Relaxed structures from a DFT study of an O vacancy near the interface of amorphous Al2O3 on amorphous InGa3Zn2O8

They can include metastable forms and reference structures, such as a clean host or a free molecule. Learned potentials proposed many of the starting structures, and made any amorphous part.

A periodic cell (Al52Ga30In10O157Zn20), relaxed in r2SCAN:
269
Lattice="11 0 0 0 11 0 0 0 25.3497" pbc="T T T"
Ga 8.358 3.903 0.234
O 7.862 9.372 0.226
O 0.275 9.898 0.284
In 2.505 3.896 0.44
Zn 7.561 0.326 0.721
Zn 3.598 0.67 0.681
O 5.607 7.189 0.742
Ga 9.579 9.083 0.931
Ga 5.534 5.23 0.965
Ga 3.425 7.335 1.008
O 5.781 3.185 1.211
O 3.676 5.463 1.16
O 8.939 5.46 1.167
O 1.503 7.72 1.198
In 10.973 6.183 1.253
O 8.967 2.817 1.617
O 2.981 2.282 1.677
Zn 10.913 2.859 1.699
O 3.284 10.095 1.725
O 0.348 0.978 1.765
Zn 1.432 9.701 1.904
O 8.974 10.548 2.141
O 6.265 0.344 2.183
O 0.779 4.454 2.324
O 9.856 7.79 2.329
Ga 6.029 2.088 2.623
O 5.997 5.501 2.805
Zn 8.291 6.397 2.778
O 3.914 7.812 2.784
O 7.247 7.991 3.115
Ga 10.278 0.37 3.166
Zn 8.681 3.67 3.284
Ga 5.608 7.281 3.329
Ga 3.837 9.851 3.45
Ga 2.813 2.004 3.459
In 7.277 10.007 3.479
O 0.369 9.824 3.602
O 7.269 2.444 3.947
O 4.638 2.533 3.868
Zn 4.764 4.568 3.909
O 0.939 6.71 3.87
Ga 10.7 8.064 3.964
O 2.85 0.334 4.127
Ga 1.256 4.803 4.078
O 10.002 1.856 4.282
O 8.711 5.232 4.315
Zn 2.783 7.129 4.336
O 5.405 9.761 4.396
O 1.745 2.939 4.581
O 3.096 5.202 4.677
O 8.658 10.676 4.931
O 2.937 8.909 5.043
Zn 1.59 10.344 5.134
Ga 8.305 1.517 5.216
O 5.138 7.217 5.16
Ga 5.483 2.443 5.567
O 5.897 4.255 5.625
O 10.023 7.991 5.638
O 0.514 4.692 5.825
Zn 10.701 2.899 5.868
Ga 4.608 8.849 5.978
O 6.646 1.135 6.115
In 7.805 4.982 6.226
Zn 4.796 5.852 6.409
O 8.754 2.855 6.507
In 2.435 3.856 6.531
Zn 10.744 6.323 6.597
O 4.041 2.43 6.737
In 9.125 9.571 6.702
O 0.536 10.289 6.691
O 4.53 10.445 6.994
O 7.087 9.163 7.208
O 0.954 2.451 7.446
O 1.351 7.044 7.45
Ga 6.306 10.808 7.398
O 9.195 5.722 7.499
O 6.309 6.012 7.645
O 3.637 5.084 7.746
Zn 1.493 0.572 7.774
O 4.21 8.046 7.792
Ga 0.856 8.73 7.763
O 8.854 0.247 8.096
Ga 4.436 1.921 8.453
In 8.04 2.217 8.493
O 10.118 8.818 8.465
O 6.122 1.173 8.703
Zn 2.883 6.697 8.71
Ga 3.854 9.786 8.677
In 6.18 7.824 8.775
O 3.144 0.737 8.896
Ga 5.444 4.83 8.938
O 2.017 9.543 8.885
O 7.124 4 9.076
Ga 0.374 2.742 9.216
Zn 8.771 5.132 9.268
O 9.655 3.226 9.544
O 5.492 9.713 9.62
O 0.251 0.878 9.715
O 4.5 3.297 9.663
O 1.616 3.96 9.831
Ga 9.588 10.945 9.805
Ga 9.509 7.905 9.927
O 4.849 6.301 9.954
O 7.783 7.319 9.976
Zn 1.909 0.046 10.369
O 10.053 6.228 10.401
Zn 6.295 0.248 10.568
O 8.206 1.015 10.572
O 2.088 6.931 10.61
Ga 3.088 3.352 10.831
O 9.811 9.48 10.986
In 0.744 5.396 11.201
O 3.002 9.8 11.306
O 2.455 1.75 11.506
In 9.159 2.6 11.683
Zn 7.868 6.313 11.742
Ga 4.455 6.369 11.759
Ga 2.197 8.291 11.885
O 3.553 4.677 12.046
O 5.316 1.032 12.058
O 0.003 3.535 12.067
O 8.196 4.455 12.143
O 6.098 6.918 12.391
Zn 3.676 0.168 12.514
O 10.297 1.048 12.803
Ga 1.07 1.551 12.775
Ga 9.871 9.123 12.845
O 3.504 7.475 12.958
O 8.518 7.854 12.958
O 0.642 8.34 12.999
O 0.659 5.658 13.306
Ga 6.201 1.839 13.416
O 1.971 0.056 13.486
Ga 6.756 8.264 13.518
O 8.046 2.099 13.626
O 6.005 3.651 13.701
Al 0.158 4.067 13.837
Al 7.83 4.094 13.836
Zn 4.146 4.156 13.775
O 6.596 10.064 13.77
O 1.379 2.795 14.039
Al 0.716 7.077 14.289
O 9.732 10.027 14.441
Ga 9.462 0.941 14.576
O 9.544 4.021 14.594
O 7.505 5.621 14.791
Al 3.772 7.514 14.788
O 4.239 5.721 15.023
O 5.549 1.361 15.139
O 5.771 7.651 15.055
O 3.404 9.313 15.085
Al 2.039 10.483 15.125
O 2.123 6.829 15.267
Al 6.51 10.836 15.326
O 10.347 7.292 15.35
O 3.333 3.445 15.516
Al 5.91 5.851 15.684
Al 8.768 6.517 15.744
Al 1.53 2.519 15.812
O 8.105 0.362 15.919
O 10.585 1.906 15.88
O 0.858 4.303 15.884
Al 2.572 5.152 15.855
O 2.349 0.958 16.038
Al 9.982 9.012 15.955
O 0.721 9.668 16.035
O 8.285 8.242 16.094
Al 4.842 2.717 16.167
Al 9.886 3.575 16.37
O 5.861 4.167 16.523
O 5.787 9.801 16.53
Al 6.61 8.184 16.744
Al 4.117 9.369 16.726
O 8.178 2.864 16.948
O 9.043 5.196 16.936
O 4.128 7.659 17.026
Al 7.402 4.394 17.36
Al 8.064 1.204 17.476
O 2.671 5.315 17.604
O 4.407 1.966 17.665
O 2.978 10.21 17.654
O 1.647 2.581 17.766
Al 1.225 9.64 17.764
Al 2.785 1.04 17.91
O 10.282 9.132 18.102
O 10.42 3.487 18.19
Al 2.957 6.986 18.151
O 1.499 7.975 18.231
O 6.632 0.624 18.331
Al 1.294 4.351 18.332
O 9.462 0.828 18.49
Al 0.026 1.818 18.527
O 6.933 8.522 18.468
O 1 0.228 18.578
O 0.226 5.751 18.579
Al 9.574 5.082 18.944
Al 7.356 6.838 18.941
Al 10.858 7.457 18.951
O 7.592 4.825 19.062
O 9.103 6.885 19.095
Al 5.236 1.575 19.213
Al 9.553 10.256 19.346
Al 6.47 10.074 19.378
O 3.497 0.957 19.669
O 4.823 9.366 19.662
O 3.548 6.809 19.786
O 6.069 2.931 20.128
O 1.971 4.257 20.069
O 6.051 6.453 20.093
O 0.567 1.912 20.244
O 8.054 10.075 20.222
Al 1.083 0.164 20.475
Al 6.219 4.716 20.537
O 5.812 0.481 20.625
Al 4.999 7.843 20.646
O 2.203 9.757 20.595
O 9.873 4.713 20.668
O 0.288 7.513 20.674
Al 3.879 10.494 20.678
Al 3.025 5.505 20.826
O 10.537 10.334 20.773
Al 1.39 3.044 21.249
O 4.454 4.609 21.393
Al 6.662 1.834 21.488
Al 0.129 5.845 21.535
Al 1.824 8.163 21.539
O 6.342 8.584 21.63
O 1.885 6.253 21.938
O 3.681 8.201 21.895
Al 7.7 9.575 21.894
O 8.342 2.353 21.981
O 7.272 4.889 22.033
Al 8.964 4.225 22.149
O 1.099 0.416 22.274
O 2.769 2.46 22.259
O 0.483 3.982 22.4
O 4.008 10.941 22.487
Al 10.719 10.186 22.594
Al 4.21 3.405 22.675
O 9.189 9.063 22.721
O 5.707 2.475 22.848
O 9.856 6.047 22.76
O 7.193 0.103 22.856
O 0.909 8.839 23.042
Al 2.57 0.831 23.05
O 5.076 6.385 23.446
Al 8.526 1.36 23.469
Al 6.653 5.769 23.454
Al 4.288 7.908 23.496
Al 5.464 10.803 23.534
Al 9.319 7.48 23.555
O 10.031 0.481 23.88
O 9.318 3.784 23.951
Al 0.084 3.97 24.081
O 7.652 7.114 24.055
O 5.452 9.144 24.16
O 4.097 3.492 24.435
O 2.955 8.014 24.646
O 2.152 0.557 24.704
Al 5.757 2.603 24.775
O 6.689 4.579 24.835
Al 1.127 8.391 24.787
O 5.17 0.871 24.904
O 7.583 1.919 24.873
O 0.965 5.171 25.004
O 10.338 7.703 24.993
O 0.553 2.599 25.094
Al 6.647 8.197 25.082
Al 0.443 0.753 25.24

A periodic cell (Al52Ga30In10O157Zn20), relaxed in r2SCAN:
269
Lattice="11 0 0 0 11 0 0 0 25.3497" pbc="T T T"
O 7.88 9.364 0.17
Ga 8.334 3.963 0.271
O 0.307 9.91 0.262
In 2.519 3.89 0.433
O 5.571 7.178 0.591
Zn 7.565 0.312 0.653
Zn 3.616 0.659 0.699
Ga 5.533 5.231 0.942
Ga 9.596 9.096 0.911
Ga 3.456 7.35 1.005
O 3.681 5.468 1.125
O 8.965 5.523 1.079
O 5.818 3.197 1.166
O 1.537 7.74 1.177
In 0.018 6.204 1.269
O 8.987 2.853 1.581
O 3.011 2.275 1.666
Zn 10.933 2.861 1.724
O 3.312 10.057 1.704
O 0.363 0.983 1.771
Zn 1.448 9.712 1.912
O 6.279 0.358 2.135
O 8.995 10.562 2.08
O 0.819 4.46 2.291
O 9.876 7.805 2.305
Ga 6.041 2.099 2.599
Zn 8.305 6.404 2.737
O 6.008 5.525 2.766
O 3.963 7.796 2.78
O 7.248 8.011 3.002
Ga 10.268 0.365 3.177
Zn 8.741 3.627 3.316
Ga 5.645 7.288 3.388
Ga 3.871 9.841 3.441
In 7.298 10.024 3.43
Ga 2.831 2.009 3.457
O 0.385 9.829 3.599
O 4.654 2.546 3.843
O 0.96 6.724 3.807
O 7.278 2.45 3.921
Zn 4.79 4.587 3.909
Ga 10.711 8.068 3.951
O 2.873 0.324 4.098
Ga 1.282 4.815 4.056
O 9.987 1.917 4.223
O 8.73 5.253 4.262
Zn 2.796 7.14 4.325
O 5.447 9.741 4.374
O 1.751 2.957 4.556
O 3.113 5.228 4.662
O 8.715 10.7 4.859
O 3.002 8.9 5.047
Zn 1.631 10.313 5.128
Ga 8.302 1.529 5.211
O 5.228 7.207 5.207
Ga 5.482 2.446 5.557
O 5.903 4.263 5.612
O 10.037 7.994 5.628
Zn 10.71 2.924 5.827
O 0.516 4.731 5.793
Ga 4.689 8.857 5.994
O 6.648 1.127 6.09
In 7.829 5.008 6.18
O 8.749 2.896 6.48
In 2.437 3.906 6.537
Zn 4.834 5.838 6.458
Zn 10.745 6.335 6.598
O 4.018 2.434 6.707
In 9.096 9.557 6.658
O 0.601 10.306 6.713
O 4.58 10.443 7.021
O 7.061 9.12 7.172
O 0.946 2.477 7.39
Ga 6.379 10.82 7.428
O 9.173 5.783 7.496
O 1.277 7.084 7.536
Zn 1.592 0.652 7.649
O 6.339 5.966 7.707
O 3.624 5.125 7.779
O 4.25 8.033 7.815
Ga 0.841 8.794 7.832
O 8.724 0.245 8.023
Ga 4.433 1.911 8.414
In 8.023 2.256 8.469
O 10.082 8.961 8.545
Zn 2.875 6.752 8.65
O 6.115 1.193 8.71
Ga 3.891 9.777 8.693
In 6.213 7.818 8.794
O 3.126 0.728 8.88
Ga 5.515 4.823 9.033
O 2.076 9.424 8.999
Ga 0.359 2.699 9.162
O 7.176 4.001 9.266
Zn 8.833 5.127 9.252
O 9.664 3.228 9.525
O 4.506 3.284 9.644
O 0.209 0.85 9.687
O 5.511 9.716 9.672
Ga 9.562 10.872 9.708
O 1.6 3.933 9.779
Ga 9.518 7.915 9.974
O 5.03 6.286 10.099
O 7.782 7.337 10.084
Zn 1.856 -0.001 10.32
O 10.15 6.248 10.353
Zn 6.287 0.295 10.597
O 8.212 0.974 10.557
Ga 3.06 3.289 10.749
O 2.348 6.888 10.74
O 9.804 9.475 11.046
In 0.825 5.396 11.143
O 3.006 9.873 11.371
O 2.41 1.739 11.516
In 9.124 2.579 11.603
Ga 4.202 6.34 11.737
Zn 7.738 6.262 11.724
Ga 2.212 8.371 11.941
O 0.006 3.493 12.032
O 3.422 4.597 12.034
O 5.3 1.191 12.095
O 8.251 4.467 12.178
Zn 3.645 0.285 12.506
Ga 1.021 1.591 12.78
O 5.951 6.598 12.769
O 10.234 1.113 12.903
Ga 9.824 9.086 12.864
O 3.482 7.535 13.046
O 8.424 7.826 12.974
O 0.628 8.338 13.023
O 0.734 5.643 13.298
Ga 6.108 2.103 13.427
O 1.912 0.11 13.515
Ga 6.718 8.264 13.554
O 7.96 2.225 13.674
Al 0.15 4.066 13.719
Zn 3.675 3.937 13.766
O 5.89 3.939 13.78
O 6.466 10.034 13.758
Al 7.996 4.069 13.862
O 1.415 2.872 14.069
Al 0.739 7.067 14.281
Al 5.84 5.704 14.439
O 9.678 9.964 14.488
Ga 9.462 0.903 14.621
O 9.648 4.103 14.647
O 7.591 5.592 14.747
O 4.107 5.682 14.872
Al 3.697 7.501 14.883
O 5.512 1.488 15.129
O 5.828 7.523 15.144
O 3.351 9.316 15.114
Al 1.985 10.49 15.125
Al 6.421 10.932 15.247
O 10.353 7.268 15.324
O 2.064 6.837 15.376
O 3.284 3.436 15.62
Al 8.831 6.442 15.684
O 8.045 0.344 15.87
O 10.596 1.904 15.873
Al 1.496 2.507 15.87
Al 2.566 5.158 15.92
Al 9.974 8.952 15.994
O 2.312 0.938 16.07
O 0.862 4.285 16.115
O 0.694 9.651 16.056
O 8.255 8.09 16.153
Al 4.837 2.796 16.27
Al 9.907 3.573 16.405
O 5.733 9.857 16.462
O 5.84 4.172 16.661
Al 6.577 8.298 16.668
Al 4.07 9.4 16.731
O 8.219 2.814 16.836
O 8.873 5.233 16.987
O 4.117 7.68 17.016
Al 8.045 1.186 17.431
Al 7.372 4.234 17.413
O 4.356 1.935 17.698
O 2.65 5.336 17.658
O 2.954 10.202 17.706
O 1.604 2.538 17.82
Al 1.21 9.624 17.776
Al 2.743 1.033 17.939
Al 2.93 7.003 18.145
O 10.223 9.087 18.089
O 10.37 3.485 18.205
Al 1.167 4.388 18.234
O 6.603 0.634 18.274
O 1.466 7.97 18.265
O 9.443 0.834 18.447
O 6.865 8.5 18.396
O 0.061 5.788 18.482
O 0.93 0.185 18.601
Al 0.002 1.825 18.557
Al 9.432 5.104 18.988
Al 10.816 7.45 19.002
O 7.64 4.543 19.111
Al 5.18 1.562 19.241
O 9.018 6.924 19.336
Al 6.424 10.114 19.307
Al 9.585 10.29 19.315
O 3.422 0.921 19.703
Al 7.407 7.407 19.714
O 4.829 9.291 19.676
O 3.488 6.801 19.788
O 5.994 6.336 19.929
O 1.848 4.304 20.038
O 8.048 10.07 20.119
O 6.046 2.815 20.188
O 0.53 1.886 20.268
Al 6.266 4.615 20.431
Al 1.091 0.142 20.481
O 5.748 0.388 20.548
Al 4.909 7.707 20.557
O 2.189 9.707 20.59
O 9.916 4.707 20.666
O 0.309 7.454 20.702
Al 3.866 10.441 20.681
Al 2.998 5.451 20.798
O 10.522 10.323 20.776
Al 1.382 3.041 21.219
O 6.744 8.25 21.224
O 4.431 4.547 21.306
Al 1.836 8.139 21.55
Al 6.684 1.67 21.551
Al 0.175 5.788 21.569
Al 7.747 9.587 21.836
O 3.761 8.224 21.87
O 8.363 2.346 21.953
O 7.288 4.896 21.963
O 1.938 6.249 21.967
Al 8.956 4.22 22.078
O 2.766 2.458 22.222
O 1.113 0.397 22.267
O 0.522 3.986 22.404
O 3.986 10.93 22.472
Al 4.228 3.385 22.634
Al 10.727 10.206 22.612
O 7.034 0.026 22.661
O 9.203 9.071 22.71
O 5.707 2.431 22.839
O 9.87 5.978 22.802
Al 2.574 0.846 23.042
O 0.92 8.835 23.031
O 5.085 6.338 23.271
Al 6.666 5.755 23.392
Al 9.347 7.467 23.545
Al 4.292 7.839 23.485
Al 5.44 10.788 23.51
Al 8.831 1.786 23.585
O 10.09 0.561 23.895
O 9.344 3.613 23.91
O 7.66 7.111 23.976
O 5.532 9.077 23.973
Al 0.121 3.993 24.083
O 4.109 3.477 24.401
O 2.977 8.013 24.619
O 2.182 0.579 24.699
Al 5.761 2.565 24.745
O 7.58 1.904 24.829
O 6.721 4.598 24.785
Al 1.148 8.401 24.783
O 5.181 0.827 24.898
O 0.979 5.203 24.988
O 10.361 7.718 24.971
Al 6.68 8.19 25.024
O 0.589 2.622 25.096
Al 0.487 0.766 25.266

A periodic cell (Al52Ga30In10O157Zn20), relaxed in r2SCAN:
269
Lattice="11 0 0 0 11 0 0 0 25.3497" pbc="T T T"
Ga 8.357 3.895 0.225
O 7.859 9.369 0.227
O 0.278 9.896 0.278
In 2.505 3.894 0.427
Zn 7.553 0.324 0.71
Zn 3.6 0.675 0.677
O 5.609 7.184 0.744
Ga 9.578 9.084 0.927
Ga 5.535 5.226 0.96
Ga 3.42 7.329 1.008
O 5.776 3.185 1.204
O 3.675 5.459 1.159
O 8.932 5.455 1.162
In 10.966 6.18 1.249
O 1.5 7.716 1.2
O 8.97 2.814 1.611
O 2.979 2.287 1.675
Zn 10.916 2.861 1.689
O 3.283 10.102 1.726
O 0.351 0.98 1.756
Zn 1.433 9.701 1.898
O 8.974 10.549 2.136
O 6.263 0.346 2.179
O 0.768 4.458 2.328
O 9.854 7.79 2.329
Ga 6.027 2.091 2.617
O 5.996 5.498 2.802
Zn 8.289 6.402 2.768
O 3.912 7.814 2.78
O 7.245 7.992 3.115
Ga 10.28 0.373 3.155
Zn 8.68 3.678 3.269
Ga 5.606 7.279 3.32
Ga 3.837 9.859 3.449
Ga 2.809 2.008 3.456
In 7.275 10.009 3.47
O 0.369 9.826 3.598
O 7.27 2.45 3.938
O 4.636 2.534 3.865
Zn 4.757 4.569 3.901
O 0.94 6.714 3.879
Ga 10.699 8.068 3.961
O 2.849 0.34 4.129
Ga 1.254 4.808 4.079
O 10.006 1.852 4.277
O 8.715 5.238 4.305
Zn 2.785 7.133 4.331
O 5.404 9.772 4.398
O 1.743 2.943 4.581
O 3.096 5.205 4.676
O 8.648 10.679 4.927
O 2.937 8.914 5.04
Zn 1.587 10.347 5.131
Ga 8.307 1.523 5.204
O 5.137 7.223 5.154
Ga 5.481 2.451 5.563
O 5.897 4.26 5.618
O 10.028 8 5.64
O 0.516 4.696 5.829
Zn 10.707 2.899 5.86
Ga 4.606 8.855 5.974
O 6.65 1.151 6.116
In 7.809 4.988 6.211
Zn 4.8 5.855 6.399
O 8.755 2.865 6.492
In 2.436 3.859 6.532
Zn 10.746 6.329 6.594
O 4.043 2.434 6.739
In 9.124 9.578 6.694
O 0.541 10.295 6.693
O 4.528 10.452 6.995
O 7.088 9.17 7.211
O 0.954 2.455 7.445
Ga 6.306 10.815 7.385
O 9.19 5.736 7.489
O 1.341 7.052 7.469
O 6.311 6.017 7.641
O 3.641 5.091 7.74
Zn 1.497 0.58 7.777
O 4.211 8.053 7.786
Ga 0.854 8.742 7.771
O 8.859 0.26 8.077
Ga 4.441 1.924 8.454
In 8.037 2.22 8.47
O 10.115 8.852 8.478
O 6.124 1.169 8.702
Zn 2.895 6.709 8.698
Ga 3.855 9.792 8.677
In 6.181 7.827 8.772
O 3.146 0.746 8.907
Ga 5.444 4.835 8.93
O 2.019 9.551 8.894
O 7.122 4 9.074
Ga 0.369 2.748 9.216
Zn 8.769 5.136 9.255
O 9.644 3.224 9.524
O 5.484 9.705 9.631
O 0.253 0.883 9.713
O 4.505 3.302 9.663
O 1.627 3.966 9.81
Ga 9.596 10.932 9.781
O 4.85 6.305 9.948
Ga 9.507 7.912 9.928
O 7.786 7.315 9.973
Zn 1.909 0.061 10.379
O 10.066 6.233 10.375
Zn 6.296 0.239 10.566
O 8.208 0.994 10.561
O 2.11 6.952 10.609
Ga 3.091 3.36 10.827
O 9.815 9.481 10.99
In 0.766 5.421 11.161
O 2.995 9.818 11.323
O 2.454 1.772 11.529
In 9.136 2.582 11.657
Zn 7.863 6.311 11.74
Ga 4.451 6.378 11.753
Ga 2.202 8.303 11.898
O 10.994 3.532 11.981
O 3.54 4.69 12.043
O 5.318 1.036 12.05
O 8.223 4.458 12.148
O 6.096 6.92 12.384
Zn 3.681 0.178 12.525
O 10.304 1.085 12.821
Ga 1.082 1.574 12.807
Ga 9.87 9.118 12.847
O 3.506 7.478 12.963
O 8.516 7.851 12.953
O 0.645 8.338 13.005
O 0.618 5.657 13.281
Ga 6.197 1.848 13.409
O 1.975 0.083 13.502
Ga 6.755 8.265 13.514
O 8.042 2.109 13.621
O 6.004 3.662 13.677
Al 0.073 4.061 13.699
Al 7.827 4.093 13.835
Zn 4.148 4.173 13.772
O 6.595 10.067 13.76
O 1.311 2.863 14.068
Al 0.708 7.064 14.285
O 9.736 10.029 14.437
Ga 9.463 0.945 14.583
O 9.556 4.025 14.597
O 7.509 5.621 14.785
Al 3.769 7.51 14.797
O 4.248 5.722 15.03
O 5.773 7.655 15.049
O 5.545 1.365 15.129
O 3.394 9.313 15.078
Al 2.034 10.489 15.136
O 2.118 6.798 15.252
O 10.345 7.288 15.349
Al 6.51 10.841 15.317
O 3.329 3.443 15.502
Al 5.918 5.853 15.688
Al 8.764 6.516 15.75
Al 1.499 2.523 15.839
O 8.105 0.362 15.913
O 10.581 1.904 15.889
Al 2.593 5.144 15.879
O 2.342 0.969 16.035
Al 9.982 9.01 15.957
O 0.717 9.669 16.038
O 0.888 4.29 16.103
O 8.283 8.245 16.088
Al 4.835 2.715 16.165
Al 9.9 3.576 16.385
O 5.864 4.161 16.513
O 5.784 9.807 16.518
Al 6.608 8.189 16.736
Al 4.114 9.379 16.716
O 8.177 2.855 16.938
O 9.037 5.188 16.933
O 4.123 7.668 17.01
Al 7.403 4.379 17.359
Al 8.066 1.199 17.475
O 2.723 5.325 17.623
O 2.971 10.214 17.644
O 4.405 1.963 17.662
O 1.64 2.542 17.802
Al 1.22 9.636 17.769
Al 2.78 1.039 17.919
O 10.277 9.121 18.097
O 10.394 3.469 18.212
Al 1.273 4.357 18.233
Al 2.969 6.997 18.158
O 1.502 7.972 18.229
O 6.631 0.619 18.325
O 9.457 0.817 18.494
O 6.927 8.52 18.459
O 0.987 0.209 18.597
Al 0.022 1.812 18.554
O 0.214 5.751 18.554
Al 9.573 5.074 18.947
Al 7.354 6.836 18.94
Al 10.857 7.448 18.946
O 7.584 4.822 19.058
O 9.097 6.88 19.096
Al 5.236 1.568 19.21
Al 9.552 10.244 19.347
Al 6.47 10.072 19.376
O 3.504 0.946 19.669
O 4.825 9.362 19.665
O 3.55 6.825 19.794
O 1.948 4.265 20.035
O 6.067 2.929 20.121
O 6.049 6.454 20.091
O 8.051 10.059 20.221
O 0.554 1.893 20.27
Al 1.073 0.149 20.487
Al 6.212 4.715 20.529
O 5.822 0.479 20.623
O 2.2 9.747 20.594
O 9.867 4.711 20.67
O 0.29 7.5 20.668
Al 4.997 7.84 20.654
Al 3.874 10.483 20.68
Al 3.013 5.495 20.797
O 10.529 10.317 20.781
Al 1.391 3.057 21.224
O 4.446 4.605 21.376
Al 6.66 1.836 21.482
Al 0.134 5.834 21.533
Al 1.826 8.15 21.536
O 6.339 8.576 21.641
O 1.893 6.247 21.931
O 3.681 8.21 21.902
Al 7.698 9.568 21.895
O 8.339 2.35 21.977
O 7.267 4.887 22.028
Al 8.957 4.223 22.144
O 2.762 2.457 22.243
O 1.099 0.389 22.286
O 0.494 3.989 22.392
O 4.009 10.943 22.485
Al 10.715 10.171 22.6
Al 4.203 3.403 22.661
O 9.184 9.056 22.727
O 5.703 2.476 22.84
O 9.862 6.041 22.762
O 7.194 0.096 22.86
Al 2.569 0.833 23.045
O 0.902 8.817 23.041
Al 6.649 5.766 23.449
O 5.072 6.381 23.448
Al 8.524 1.355 23.464
Al 4.286 7.906 23.499
Al 5.463 10.799 23.532
Al 9.319 7.472 23.555
O 10.027 0.477 23.882
O 9.319 3.781 23.944
Al 0.085 3.974 24.07
O 7.651 7.107 24.055
O 5.448 9.142 24.166
O 4.092 3.489 24.423
O 2.953 8.01 24.649
O 2.156 0.565 24.703
Al 5.755 2.605 24.764
O 6.686 4.573 24.827
Al 1.125 8.382 24.786
O 5.174 0.871 24.901
O 7.583 1.921 24.867
O 0.964 5.173 25.002
O 10.334 7.699 24.997
O 0.554 2.602 25.085
Al 6.646 8.192 25.08
Al 0.444 0.754 25.231
